Relaxed structures from a DFT study of Ta(CO)4 adsorbed on Al-terminated Al3Ta(110)

They can include metastable forms and reference structures, such as a clean host or a free molecule. Learned potentials proposed many of the starting structures, and made any amorphous part.

A slab (Al66C4O4Ta19), relaxed in rev-vdW-DF2 with the first 48 atoms held:
93
Lattice="10.8783 0 0 -2.7196 12.8247 0 0 0 25" pbc="T T F"
Al 1.36 2.138 6
Al 4.079 2.138 6
Al 6.799 2.138 6
Al 9.518 2.138 6
Al -1.36 6.412 6
Al 1.36 6.412 6
Al 4.079 6.412 6
Al 6.799 6.412 6
Al -1.36 10.687 6
Al 1.36 10.687 6
Al 4.079 10.687 6
Al 6.799 10.687 6
Al 0 0 7.36
Ta 2.72 0 7.36
Al 5.439 0 7.36
Ta 8.159 0 7.36
Ta 0 4.275 7.36
Al 2.72 4.275 7.36
Ta 5.439 4.275 7.36
Al 8.159 4.275 7.36
Al 0 8.55 7.36
Ta 2.72 8.55 7.36
Al 5.439 8.55 7.36
Ta 8.159 8.55 7.36
Al 1.36 2.138 8.72
Al 4.079 2.138 8.72
Al 6.799 2.138 8.72
Al 9.518 2.138 8.72
Al -1.36 6.412 8.72
Al 1.36 6.412 8.72
Al 4.079 6.412 8.72
Al 6.799 6.412 8.72
Al -1.36 10.687 8.72
Al 1.36 10.687 8.72
Al 4.079 10.687 8.72
Al 6.799 10.687 8.72
Ta 0 0 10.079
Al 2.72 0 10.079
Ta 5.439 0 10.079
Al 8.159 0 10.079
Al 0 4.275 10.079
Ta 2.72 4.275 10.079
Al 5.439 4.275 10.079
Ta 8.159 4.275 10.079
Ta 0 8.55 10.079
Al 2.72 8.55 10.079
Ta 5.439 8.55 10.079
Al 8.159 8.55 10.079
Al 1.359 2.134 11.404
Al 4.081 2.141 11.443
Al 6.796 2.141 11.443
Al 9.518 2.133 11.401
Al -1.359 6.415 11.404
Al 1.36 6.417 11.401
Al 4.082 6.408 11.443
Al 6.797 6.409 11.443
Al -1.36 10.687 11.417
Al 1.361 10.691 11.419
Al 4.079 10.687 11.421
Al 6.798 10.684 11.419
Ta 5.439 4.275 12.694
Ta 2.718 0.013 12.799
Ta 8.159 0.009 12.802
Ta 0 4.275 12.774
Ta 2.719 8.54 12.802
Ta 8.16 8.537 12.799
Al 2.717 4.274 12.93
Al 8.161 4.275 12.93
Al 0 0 13.009
Al 5.439 0.035 13.039
Al 0 8.55 13.009
Al 5.439 8.515 13.039
Al 1.352 2.148 14.05
Al 9.528 2.146 14.042
Al -1.352 6.402 14.05
Al 1.35 6.404 14.042
Al 4.06 2.172 14.138
Al 6.812 2.184 14.14
Al 4.066 6.365 14.14
Al 6.818 6.378 14.138
Al -1.36 10.687 14.057
Al 1.363 10.687 14.06
Al 4.079 10.687 14.065
Al 6.795 10.688 14.061
Ta 5.438 4.275 15.672
C 7.425 4.056 16.353
C 3.451 4.495 16.351
O 8.434 3.982 16.927
O 2.441 4.569 16.924
C 5.262 2.707 17.036
C 5.612 5.844 17.035
O 5.157 1.866 17.826
O 5.715 6.685 17.825

A slab (Al66C4O4Ta19), relaxed in rev-vdW-DF2 with the first 48 atoms held:
93
Lattice="10.8783 0 0 -2.7196 12.8247 0 0 0 25" pbc="T T F"
Al 1.36 2.138 6
Al 4.079 2.138 6
Al 6.799 2.138 6
Al 9.518 2.138 6
Al -1.36 6.412 6
Al 1.36 6.412 6
Al 4.079 6.412 6
Al 6.799 6.412 6
Al -1.36 10.687 6
Al 1.36 10.687 6
Al 4.079 10.687 6
Al 6.799 10.687 6
Al 0 0 7.36
Ta 2.72 0 7.36
Al 5.439 0 7.36
Ta 8.159 0 7.36
Ta 0 4.275 7.36
Al 2.72 4.275 7.36
Ta 5.439 4.275 7.36
Al 8.159 4.275 7.36
Al 0 8.55 7.36
Ta 2.72 8.55 7.36
Al 5.439 8.55 7.36
Ta 8.159 8.55 7.36
Al 1.36 2.138 8.72
Al 4.079 2.138 8.72
Al 6.799 2.138 8.72
Al 9.518 2.138 8.72
Al -1.36 6.412 8.72
Al 1.36 6.412 8.72
Al 4.079 6.412 8.72
Al 6.799 6.412 8.72
Al -1.36 10.687 8.72
Al 1.36 10.687 8.72
Al 4.079 10.687 8.72
Al 6.799 10.687 8.72
Ta 0 0 10.079
Al 2.72 0 10.079
Ta 5.439 0 10.079
Al 8.159 0 10.079
Al 0 4.275 10.079
Ta 2.72 4.275 10.079
Al 5.439 4.275 10.079
Ta 8.159 4.275 10.079
Ta 0 8.55 10.079
Al 2.72 8.55 10.079
Ta 5.439 8.55 10.079
Al 8.159 8.55 10.079
Al 1.364 2.143 11.412
Al 4.076 2.144 11.413
Al 6.793 2.136 11.413
Al 9.524 2.135 11.414
Al -1.354 6.414 11.413
Al 1.363 6.405 11.413
Al 4.076 6.407 11.412
Al 6.793 6.415 11.414
Al -1.359 10.684 11.414
Al 1.36 10.687 11.41
Al 4.079 10.69 11.414
Al 6.799 10.687 11.417
Ta 8.156 0.005 12.775
Ta 0.005 4.274 12.804
Ta 5.434 4.276 12.804
Al 8.159 4.275 12.783
Ta 8.161 8.544 12.775
Ta 2.718 8.556 12.787
Ta 0.001 12.818 12.787
Al 2.72 4.275 13.04
Al 0.004 8.562 13.006
Al 5.436 8.57 13.008
Al -2.716 12.804 13.008
Al 2.715 12.813 13.006
Al 1.375 2.124 14.053
Al 4.062 2.126 14.054
Al 6.791 2.112 14.074
Al 9.527 2.111 14.072
Al -1.352 6.438 14.074
Al 1.377 6.424 14.054
Al 4.064 6.426 14.053
Al 6.791 6.439 14.073
Al -1.372 10.677 14.057
Al 1.36 10.687 14.051
Al 4.092 10.697 14.057
Al 6.799 10.687 14.064
Ta 8.159 4.275 15.523
C 8.114 2.469 16.564
C 9.934 4.233 16.611
C 6.387 4.317 16.614
C 8.206 6.081 16.565
O 8.091 1.534 17.256
O 0.016 4.21 17.253
O 5.427 4.338 17.259
O 8.23 7.015 17.258

A slab (Al66C4O4Ta19), relaxed in rev-vdW-DF2 with the first 48 atoms held:
93
Lattice="10.8783 0 0 -2.7196 12.8247 0 0 0 25" pbc="T T F"
Al 1.36 2.138 6
Al 4.079 2.138 6
Al 6.799 2.138 6
Al 9.518 2.138 6
Al -1.36 6.412 6
Al 1.36 6.412 6
Al 4.079 6.412 6
Al 6.799 6.412 6
Al -1.36 10.687 6
Al 1.36 10.687 6
Al 4.079 10.687 6
Al 6.799 10.687 6
Al 0 0 7.36
Ta 2.72 0 7.36
Al 5.439 0 7.36
Ta 8.159 0 7.36
Ta 0 4.275 7.36
Al 2.72 4.275 7.36
Ta 5.439 4.275 7.36
Al 8.159 4.275 7.36
Al 0 8.55 7.36
Ta 2.72 8.55 7.36
Al 5.439 8.55 7.36
Ta 8.159 8.55 7.36
Al 1.36 2.138 8.72
Al 4.079 2.138 8.72
Al 6.799 2.138 8.72
Al 9.518 2.138 8.72
Al -1.36 6.412 8.72
Al 1.36 6.412 8.72
Al 4.079 6.412 8.72
Al 6.799 6.412 8.72
Al -1.36 10.687 8.72
Al 1.36 10.687 8.72
Al 4.079 10.687 8.72
Al 6.799 10.687 8.72
Ta 0 0 10.079
Al 2.72 0 10.079
Ta 5.439 0 10.079
Al 8.159 0 10.079
Al 0 4.275 10.079
Ta 2.72 4.275 10.079
Al 5.439 4.275 10.079
Ta 8.159 4.275 10.079
Ta 0 8.55 10.079
Al 2.72 8.55 10.079
Ta 5.439 8.55 10.079
Al 8.159 8.55 10.079
Al 1.366 2.142 11.412
Al 4.081 2.13 11.41
Al 6.805 2.13 11.414
Al 9.523 2.139 11.418
Al 1.347 6.418 11.412
Al 4.069 6.4 11.439
Al 6.807 6.41 11.386
Al -1.349 10.678 11.416
Al 1.36 10.683 11.412
Al 4.069 10.705 11.437
Al 6.8 10.698 11.427
Al -1.362 6.422 11.453
Al 5.4 8.573 12.717
Ta 2.731 0 12.784
Ta 8.17 0.013 12.772
Ta 5.436 4.245 12.756
Ta 0.012 4.284 12.8
Ta 2.716 8.558 12.788
Ta 8.142 8.517 12.914
Al 0.013 0.018 13.016
Al 2.732 4.278 13.019
Al 8.176 4.28 12.996
Al 0.01 8.545 13.007
Al 2.735 12.82 13.023
Al 4.088 2.139 14.048
Al 6.651 6.266 14.016
Al 1.4 6.41 14.047
Al 1.365 2.143 14.051
Al 6.807 2.133 14.054
Al 9.518 2.141 14.061
Al 4.06 6.433 14.148
Al -1.334 10.714 14.064
Al 1.372 10.697 14.061
Al 4.133 10.666 14.135
Al 6.805 10.784 14.129
Al -1.233 6.388 14.199
C 7.998 7.762 14.931
Ta 5.789 8.473 15.345
O 8.818 7.078 15.719
C 4.171 8.927 16.607
C 7.039 9.566 16.576
C 5.868 6.888 16.684
O 7.784 10.116 17.281
O 5.948 6.018 17.446
O 3.316 9.123 17.365

A slab (Al66C4O4Ta19), relaxed in rev-vdW-DF2 with the first 48 atoms held:
93
Lattice="10.8783 0 0 -2.7196 12.8247 0 0 0 25" pbc="T T F"
Al 1.36 2.138 6
Al 4.079 2.138 6
Al 6.799 2.138 6
Al 9.518 2.138 6
Al -1.36 6.412 6
Al 1.36 6.412 6
Al 4.079 6.412 6
Al 6.799 6.412 6
Al -1.36 10.687 6
Al 1.36 10.687 6
Al 4.079 10.687 6
Al 6.799 10.687 6
Al 0 0 7.36
Ta 2.72 0 7.36
Al 5.439 0 7.36
Ta 8.159 0 7.36
Ta 0 4.275 7.36
Al 2.72 4.275 7.36
Ta 5.439 4.275 7.36
Al 8.159 4.275 7.36
Al 0 8.55 7.36
Ta 2.72 8.55 7.36
Al 5.439 8.55 7.36
Ta 8.159 8.55 7.36
Al 1.36 2.138 8.72
Al 4.079 2.138 8.72
Al 6.799 2.138 8.72
Al 9.518 2.138 8.72
Al -1.36 6.412 8.72
Al 1.36 6.412 8.72
Al 4.079 6.412 8.72
Al 6.799 6.412 8.72
Al -1.36 10.687 8.72
Al 1.36 10.687 8.72
Al 4.079 10.687 8.72
Al 6.799 10.687 8.72
Ta 0 0 10.079
Al 2.72 0 10.079
Ta 5.439 0 10.079
Al 8.159 0 10.079
Al 0 4.275 10.079
Ta 2.72 4.275 10.079
Al 5.439 4.275 10.079
Ta 8.159 4.275 10.079
Ta 0 8.55 10.079
Al 2.72 8.55 10.079
Ta 5.439 8.55 10.079
Al 8.159 8.55 10.079
Al 1.361 2.142 11.409
Al 4.079 2.143 11.409
Al 6.804 2.137 11.426
Al 9.513 2.136 11.425
Al -1.36 6.411 11.418
Al 1.36 6.412 11.416
Al 4.079 6.414 11.418
Al 6.799 6.412 11.421
Al -1.359 10.682 11.409
Al 1.359 10.682 11.409
Al 4.084 10.688 11.425
Al 6.794 10.688 11.426
Ta 8.159 0 12.703
Ta 2.719 0 12.785
Ta 0.002 4.268 12.794
Ta 5.437 4.269 12.795
Ta 2.717 8.557 12.794
Ta 8.161 8.556 12.795
Al 5.433 0.002 12.959
Al 2.72 4.276 13.011
Al 8.158 4.258 13.027
Al -0.001 8.549 13.011
Al 5.44 8.566 13.027
Al -2.714 12.823 12.959
Al 1.37 2.134 14.053
Al 4.068 2.136 14.053
Al 6.78 2.13 14.097
Al 9.54 2.131 14.093
Al 1.36 6.412 14.054
Al 4.084 6.41 14.061
Al 6.799 6.412 14.067
Al 9.514 6.415 14.061
Al -1.349 10.689 14.053
Al 1.349 10.69 14.053
Al 4.058 10.694 14.093
Al 6.818 10.695 14.097
Ta 8.158 0 15.614
C 8.119 1.86 16.606
C 5.476 10.965 16.606
C 9.914 0.031 16.735
C 3.681 12.794 16.733
O 8.103 2.807 17.285
O 5.492 10.018 17.285
O -0.007 0.044 17.383
O 2.723 12.781 17.38

A slab (Al66C4O4Ta19), relaxed in rev-vdW-DF2 with the first 48 atoms held:
93
Lattice="10.8783 0 0 -2.7196 12.8247 0 0 0 25" pbc="T T F"
Al 1.36 2.138 6
Al 4.079 2.138 6
Al 6.799 2.138 6
Al 9.518 2.138 6
Al -1.36 6.412 6
Al 1.36 6.412 6
Al 4.079 6.412 6
Al 6.799 6.412 6
Al -1.36 10.687 6
Al 1.36 10.687 6
Al 4.079 10.687 6
Al 6.799 10.687 6
Al 0 0 7.36
Ta 2.72 0 7.36
Al 5.439 0 7.36
Ta 8.159 0 7.36
Ta 0 4.275 7.36
Al 2.72 4.275 7.36
Ta 5.439 4.275 7.36
Al 8.159 4.275 7.36
Al 0 8.55 7.36
Ta 2.72 8.55 7.36
Al 5.439 8.55 7.36
Ta 8.159 8.55 7.36
Al 1.36 2.138 8.72
Al 4.079 2.138 8.72
Al 6.799 2.138 8.72
Al 9.518 2.138 8.72
Al -1.36 6.412 8.72
Al 1.36 6.412 8.72
Al 4.079 6.412 8.72
Al 6.799 6.412 8.72
Al -1.36 10.687 8.72
Al 1.36 10.687 8.72
Al 4.079 10.687 8.72
Al 6.799 10.687 8.72
Ta 0 0 10.079
Al 2.72 0 10.079
Ta 5.439 0 10.079
Al 8.159 0 10.079
Al 0 4.275 10.079
Ta 2.72 4.275 10.079
Al 5.439 4.275 10.079
Ta 8.159 4.275 10.079
Ta 0 8.55 10.079
Al 2.72 8.55 10.079
Ta 5.439 8.55 10.079
Al 8.159 8.55 10.079
Al 1.376 2.137 11.418
Al 4.08 2.141 11.415
Al 6.782 2.115 11.43
Al 9.524 2.117 11.427
Al 1.342 6.403 11.445
Al 4.063 6.408 11.421
Al 6.796 6.427 11.431
Al -1.357 10.693 11.407
Al 1.371 10.696 11.408
Al 4.084 10.689 11.413
Al 6.797 10.691 11.411
Al -1.353 6.426 11.474
Al 8.101 4.207 12.703
Ta 5.423 4.264 12.792
Ta 2.728 8.558 12.778
Ta 8.168 8.57 12.766
Ta 0.015 12.811 12.793
Ta 5.446 12.808 12.767
Ta -0.014 4.279 12.931
Al 0.023 8.603 12.889
Al 5.456 -0.001 13.029
Al 2.728 4.277 13.04
Al 5.448 8.545 13.013
Al -2.712 12.801 13
Al 4.096 10.688 14.049
Al 9.514 2.026 14.129
Al 1.383 2.09 14.068
Al 4.088 2.118 14.062
Al 6.839 2.145 14.132
Al 4.098 6.423 14.07
Al 6.766 6.383 14.113
Al 1.471 6.485 14.117
Al -1.361 10.684 14.058
Al 1.382 10.678 14.059
Al 6.799 10.684 14.051
Al 9.364 6.775 14.322
C -0.381 5.125 14.811
Ta 8.429 4.325 15.326
O 0.131 6.325 15.404
C 9.788 3.351 16.552
C 6.929 3.645 16.639
C 8.218 5.889 16.669
O -0.297 2.868 17.252
O 6.143 3.334 17.433
O 8.11 6.733 17.465
